Relaxed crystal structures

Sc3GaO4 (P-3m1), relaxed in r2SCAN:
{"group": "P-3m1", "cell": {"a": 3.422, "c": 11.784}, "sites": [["Sc", "1a", 0, 0, 0], ["Sc", "2d", "1/3", "2/3", 0.252], ["Ga", "1b", 0, 0, 0.5], ["O", "2c", 0, 0, 0.2422], ["O", "2d", "1/3", "2/3", 0.0787]]}

Sc3GaO4 (P4/mmm), relaxed in r2SCAN:
{"group": "P4/mmm", "cell": {"a": 3.707, "c": 7.869}, "sites": [["Sc", "1a", 0, 0, 0], ["Sc", "2h", 0.5, 0.5, 0.2651], ["Ga", "1b", 0, 0, 0.5], ["O", "4i", 0, 0.5, 0.1631]]}

Sc3GaO4 (P3), relaxed in r2SCAN:
{"group": "P3", "cell": {"a": 5.338, "c": 13.826}, "sites": [["Sc", "1c", "2/3", "1/3", 0.9773], ["Sc", "1c", "2/3", "1/3", 0.1969], ["Sc", "1c", "2/3", "1/3", 0.6981], ["Sc", "1b", "1/3", "2/3", 0.0243], ["Sc", "1b", "1/3", "2/3", 0.8132], ["Sc", "1b", "1/3", "2/3", 0.2994], ["Sc", "1a", 0, 0, 0.1483], ["Sc", "1a", 0, 0, 0.841], ["Sc", "1a", 0, 0, 0.3719], ["Ga", "3d", 0.5112, 0.0009, 0.4897], ["O", "3d", 0.3714, 0.3427, 0.0976], ["O", "3d", 0.6404, 0.675, 0.925], ["O", "3d", 0.2947, 0.0087, 0.2658], ["O", "3d", 0.6818, 0.0089, 0.7561]]}

Sc3GaO4 (P-3), relaxed in r2SCAN:
{"group": "P-3", "cell": {"a": 5.359, "c": 37.112}, "sites": [["Sc", "2d", "1/3", "2/3", 0.0087], ["Sc", "2d", "2/3", "1/3", 0.0723], ["Sc", "2c", 0, 0, 0.0549], ["Sc", "2c", 0, 0, 0.1359], ["Sc", "2d", "1/3", "2/3", 0.1184], ["Sc", "2d", "1/3", "2/3", 0.1994], ["Sc", "2d", "2/3", "1/3", 0.1821], ["Sc", "2d", "2/3", "1/3", 0.2628], ["Sc", "2c", 0, 0, 0.2461], ["Sc", "2c", 0, 0, 0.3275], ["Sc", "2d", "1/3", "2/3", 0.3088], ["Sc", "2d", "1/3", "2/3", 0.3909], ["Sc", "2d", "2/3", "1/3", 0.3686], ["Sc", "1b", 0, 0, 0.5], ["Ga", "3f", 0.5, 0, 0.5], ["Ga", "6g", 0.8523, 0.6735, 0.4334], ["O", "6g", 0.3678, 0.3334, 0.0318], ["O", "6g", 0.2988, 0, 0.0954], ["O", "6g", 0.0342, 0.6663, 0.159], ["O", "6g", 0.9662, 0.3334, 0.2226], ["O", "6g", 0.7037, 0.004, 0.2865], ["O", "6g", 0.6259, 0.6677, 0.3494]]}

Sc3GaO4 (P21/c), relaxed in r2SCAN:
{"group": "P2_1/c", "cell": {"a": 26.828, "b": 5.392, "c": 5.649, "beta": 94.09}, "sites": [["Sc", "4e", 0.0417, -0.001, 0.2108], ["Sc", "4e", 0.1023, -0.0001, 0.7825], ["Sc", "4e", 0.1856, -0.0002, 0.2054], ["Sc", "4e", 0.2469, 0.003, 0.7771], ["Sc", "4e", 0.3272, -0.0112, 0.2014], ["Sc", "4e", 0.3944, 0.0549, 0.7706], ["Ga", "4e", 0.4382, 0.9205, 0.2429], ["Ga", "4e", 0.4887, 0.245, 0.0081], ["O", "4e", 0.0288, 0.8501, 0.8488], ["O", "4e", 0.072, 0.2979, -0.0036], ["O", "4e", 0.1151, 0.849, 0.1441], ["O", "4e", 0.1729, 0.149, 0.8418], ["O", "4e", 0.217, 0.7012, -0.0087], ["O", "4e", 0.2579, 0.1473, 0.1398], ["O", "4e", 0.319, 0.8565, 0.8409], ["O", "4e", 0.3539, 0.2956, -0.0153]]}

Sc3GaO4 (P-1), relaxed in r2SCAN:
{"group": "P-1", "cell": {"a": 34.023, "b": 5.371, "c": 5.64, "alpha": 90.28, "beta": 95.09, "gamma": 92.01}, "sites": [["Sc", "2i", 0.0241, 0.7553, 0.5388], ["Sc", "2i", 0.0241, 0.2561, 0.0387], ["Sc", "2i", 0.09, 0.77, 0.9676], ["Sc", "2i", 0.0899, 0.269, 0.4671], ["Sc", "2i", 0.1382, 0.781, 0.5456], ["Sc", "2i", 0.1381, 0.2806, 0.0444], ["Sc", "2i", 0.2042, 0.7947, 0.9747], ["Sc", "2i", 0.2037, 0.2953, 0.4734], ["Sc", "2i", 0.2526, 0.8071, 0.5539], ["Sc", "2i", 0.2523, 0.3087, 0.05], ["Sc", "2i", 0.319, 0.827, 0.9853], ["Sc", "2i", 0.3151, 0.3156, 0.48], ["Sc", "2i", 0.3686, 0.7915, 0.5737], ["Sc", "2i", 0.3676, 0.3458, 0.053], ["Sc", "2i", 0.4352, 0.9818, 0.9661], ["Ga", "2i", 0.4238, 0.1756, 0.4519], ["Ga", "2i", 0.4395, 0.6578, 0.3801], ["Ga", "2i", 0.4372, 0.4921, 0.8298], ["Ga", "2i", 0.4961, 0.2629, 0.2517], ["Ga", "2i", 0.4942, 0.2272, 0.7403], ["O", "2i", -0.0001, 0.0482, 0.7499], ["O", "2i", 0.0341, 0.6078, 0.9018], ["O", "2i", 0.0341, 0.4073, 0.4018], ["O", "2i", 0.0799, 0.9177, 0.6048], ["O", "2i", 0.0799, 0.1181, 0.1041], ["O", "2i", 0.114, 0.477, 0.7561], ["O", "2i", 0.114, 0.5734, 0.256], ["O", "2i", 0.1483, 0.9329, 0.908], ["O", "2i", 0.1481, 0.1326, 0.4075], ["O", "2i", 0.1939, 0.6438, 0.6108], ["O", "2i", 0.194, 0.4421, 0.1099], ["O", "2i", 0.2286, 0.1002, 0.7622], ["O", "2i", 0.2284, 0.003, 0.2634], ["O", "2i", 0.2621, 0.6598, 0.9151], ["O", "2i", 0.2614, 0.4572, 0.4146], ["O", "2i", 0.3089, -0.0369, 0.6114], ["O", "2i", 0.3089, 0.1695, 0.1257], ["O", "2i", 0.3396, 0.5204, 0.7683], ["O", "2i", 0.3411, 0.6103, 0.2717], ["O", "2i", 0.374, -0.0145, 0.9206]]}

Sc3GaO4 (P21/m), relaxed in r2SCAN:
{"group": "P2_1/m", "cell": {"a": 8.042, "b": 3.574, "c": 8.139, "beta": 102.27}, "sites": [["Sc", "2e", 0.4721, 0.25, 0.1525], ["Sc", "2e", 0.1686, 0.25, 0.7789], ["Sc", "2e", 0.6865, 0.25, 0.5536], ["Ga", "2e", 0.1314, 0.75, 1.0665], ["O", "2e", 0.4276, 0.25, 0.8875], ["O", "2e", 0.9147, 0.25, 0.7055], ["O", "2e", 0.5878, 0.75, 0.611], ["O", "2e", 0.2445, 0.75, 0.6731]]}

Sc3O4Br (P21/m), relaxed in r2SCAN:
{"group": "P2_1/m", "cell": {"a": 8.371, "b": 3.577, "c": 8.422, "beta": 108.29}, "sites": [["Sc", "2e", 0.4766, 0.25, 0.1526], ["Sc", "2e", 0.1756, 0.25, 0.7338], ["Sc", "2e", 0.6989, 0.25, 0.576], ["Br", "2e", 0.1813, 0.75, 1.0128], ["O", "2e", 0.4308, 0.25, 0.8855], ["O", "2e", 0.9383, 0.25, 0.661], ["O", "2e", 0.6021, 0.75, 0.6325], ["O", "2e", 0.2722, 0.75, 0.6596]]}

Sc3GaO4 (R-3), relaxed in r2SCAN:
{"group": "R-3", "cell": {"a": 5.374, "c": 112.977}, "sites": [["Sc", "6c", 0, 0, 0.3362], ["Sc", "6c", 0, 0, 0.6904], ["Sc", "6c", 0, 0, 0.018], ["Sc", "6c", 0, 0, 0.0445], ["Sc", "6c", 0, 0, 0.3721], ["Sc", "6c", 0, 0, 0.3987], ["Sc", "6c", 0, 0, 0.7263], ["Sc", "6c", 0, 0, 0.7529], ["Sc", "6c", 0, 0, 0.0805], ["Sc", "6c", 0, 0, 0.1073], ["Sc", "6c", 0, 0, 0.4342], ["Sc", "6c", 0, 0, 0.4596], ["Sc", "6c", 0, 0, 0.7899], ["Sc", "3b", 0, 0, 0.5], ["Ga", "9d", 0.5, 0, 0.5], ["Ga", "18f", 0.4609, 0.4543, 0.1457], ["O", "18f", 0.368, 0.3333, 0.0104], ["O", "18f", 0.2987, -0.0001, 0.0313], ["O", "18f", 0.0345, 0.6667, 0.0521], ["O", "18f", 0.9656, 0.3341, 0.073], ["O", "18f", 0.7017, -0.0009, 0.0937], ["O", "18f", 0.6326, 0.66, 0.1145]]}

Sc3GaO4 (R-3), relaxed in r2SCAN:
{"group": "R-3", "cell": {"a": 5.357, "c": 111.762}, "sites": [["Sc", "6c", 0, 0, 0.6696], ["Sc", "6c", 0, 0, 0.706], ["Sc", "6c", 0, 0, 0.7329], ["Sc", "6c", 0, 0, 0.7695], ["Sc", "6c", 0, 0, 0.797], ["Sc", "6c", 0, 0, 0.3573], ["Sc", "6c", 0, 0, 0.3938], ["Sc", "6c", 0, 0, 0.4206], ["Sc", "6c", 0, 0, 0.4552], ["Sc", "6c", 0, 0, 0.0182], ["Sc", "6c", 0, 0, 0.0451], ["Sc", "6c", 0, 0, 0.0818], ["Sc", "6c", 0, 0, 0.1087], ["Sc", "3b", 0, 0, 0.5], ["Ga", "9d", 0.5, 0, 0.5], ["Ga", "18f", 0.1538, 0.3365, 0.1443], ["O", "18f", 0.6322, 0.6666, 0.0106], ["O", "18f", 0.7011, -0.0001, 0.0317], ["O", "18f", 0.9657, 0.3337, 0.0528], ["O", "18f", 0.0339, 0.6671, 0.0739], ["O", "18f", 0.2972, 0.9958, 0.0952], ["O", "18f", 0.3712, 0.3272, 0.1162]]}

Sc3GaO4 (P21/c), relaxed in r2SCAN:
{"group": "P2_1/c", "cell": {"a": 34.305, "b": 5.378, "c": 5.656, "beta": 89.94}, "sites": [["Sc", "4e", 0.0325, -0.0003, 0.1963], ["Sc", "4e", 0.0799, -0.0008, 0.7475], ["Sc", "4e", 0.1449, 0.0011, 0.1401], ["Sc", "4e", 0.1924, -0.001, 0.6912], ["Sc", "4e", 0.2572, 0.0051, 0.0825], ["Sc", "4e", 0.3037, -0.008, 0.6301], ["Sc", "4e", 0.3704, 0.0389, -0.0037], ["Sc", "2b", 0.5, 0, 0], ["Ga", "2d", 0.5, 0, 0.5], ["Ga", "4e", 0.4416, 0.2483, 0.2555], ["Ga", "4e", 0.4345, 0.7535, 0.255], ["O", "4e", 0.0226, 0.8499, 0.839], ["O", "4e", 0.0562, 0.2983, 0.9719], ["O", "4e", 0.0898, 0.8501, 0.1048], ["O", "4e", 0.135, 0.1491, 0.7823], ["O", "4e", 0.1686, 0.7016, 0.9158], ["O", "4e", 0.202, 0.1501, 0.049], ["O", "4e", 0.2475, 0.8444, 0.7299], ["O", "4e", 0.2791, 0.298, 0.8614], ["O", "4e", 0.3173, 0.851, 0.9887], ["O", "4e", 0.3546, 0.1669, 0.6811]]}

Sc3GaO4 (R3), relaxed in r2SCAN:
{"group": "R3", "cell": {"a": 5.348, "c": 111.768}, "sites": [["Sc", "3a", 0, 0, 0.3362], ["Sc", "3a", 0, 0, 0.6638], ["Sc", "3a", 0, 0, 0.3727], ["Sc", "3a", 0, 0, 0.6272], ["Sc", "3a", 0, 0, 0.3996], ["Sc", "3a", 0, 0, 0.6003], ["Sc", "3a", 0, 0, 0.4361], ["Sc", "3a", 0, 0, 0.5637], ["Sc", "3a", 0, 0, 0.463], ["Sc", "3a", 0, 0, 0.5365], ["Sc", "3a", 0, 0, 0.6907], ["Sc", "3a", 0, 0, 0.3093], ["Sc", "3a", 0, 0, 0.7272], ["Sc", "3a", 0, 0, 0.2728], ["Sc", "3a", 0, 0, 0.7541], ["Sc", "3a", 0, 0, 0.2459], ["Sc", "3a", 0, 0, 0.7896], ["Sc", "3a", 0, 0, 0.211], ["Sc", "3a", 0, 0, 0.0183], ["Sc", "3a", 0, 0, 0.9817], ["Sc", "3a", 0, 0, 0.0452], ["Sc", "3a", 0, 0, 0.9548], ["Sc", "3a", 0, 0, 0.0818], ["Sc", "3a", 0, 0, 0.9181], ["Sc", "3a", 0, 0, 0.1088], ["Sc", "3a", 0, 0, 0.8911], ["Sc", "3a", 0, 0, 0.1659], ["Ga", "3a", 0, 0, 0.8327], ["Ga", "3a", 0, 0, 0.489], ["Ga", "3a", 0, 0, 0.511], ["Ga", "9b", 0.8887, 0.6717, 0.1445], ["Ga", "9b", 0.1339, 0.3371, 0.855], ["O", "9b", 0.3676, 0.3333, 0.0105], ["O", "9b", 0.6323, 0.6666, 0.9894], ["O", "9b", 0.299, 0, 0.0317], ["O", "9b", 0.701, -0.0001, 0.9682], ["O", "9b", 0.0342, 0.6664, 0.0528], ["O", "9b", 0.9658, 0.3336, 0.9471], ["O", "9b", 0.9661, 0.3333, 0.074], ["O", "9b", 0.0339, 0.667, 0.9259], ["O", "9b", 0.7028, 0.0029, 0.0952], ["O", "9b", 0.2976, 0.9965, 0.9047], ["O", "9b", 0.6279, 0.6674, 0.1162], ["O", "9b", 0.3704, 0.3288, 0.8836]]}

Sc3GaO4 (P-1), relaxed in r2SCAN:
{"group": "P-1", "cell": {"a": 5.352, "b": 5.353, "c": 24.894, "alpha": 93.04, "beta": 90.2, "gamma": 119.96}, "sites": [["Sc", "2i", 0.0152, 0.0278, 0.082], ["Sc", "2i", 0.0377, 0.0686, 0.2026], ["Sc", "2i", 0.0651, 0.1214, 0.3589], ["Sc", "2i", 0.2783, 0.5651, 0.701], ["Sc", "2i", 0.3003, 0.6064, 0.8222], ["Sc", "2i", 0.3309, 0.6623, 0.9869], ["Sc", "2i", 0.3535, 0.7033, 0.1081], ["Sc", "2i", 0.3835, 0.759, 0.2728], ["Sc", "2i", 0.4037, 0.8006, 0.3973], ["Ga", "2i", 0.086, 0.675, 0.5446], ["Ga", "2i", 0.097, 0.1829, 0.5456], ["Ga", "2i", 0.4182, 0.3108, 0.4565], ["O", "2i", 0.0083, 0.4099, 0.2383], ["O", "2i", 0.026, 0.7484, 0.1426], ["O", "2i", 0.0435, 0.3838, 0.0475], ["O", "2i", 0.0998, 0.7737, 0.3325], ["O", "2i", 0.2728, 0.9511, 0.8574], ["O", "2i", 0.2849, 0.284, 0.7617], ["O", "2i", 0.3167, 0.9242, 0.6668], ["O", "2i", 0.3264, 0.3477, 0.1426], ["O", "2i", 0.3418, 0.9815, 0.0475], ["O", "2i", 0.3587, 0.3168, 0.9525], ["O", "2i", 0.4009, 0.4896, 0.3328], ["O", "2i", 0.4098, 0.1169, 0.2382]]}
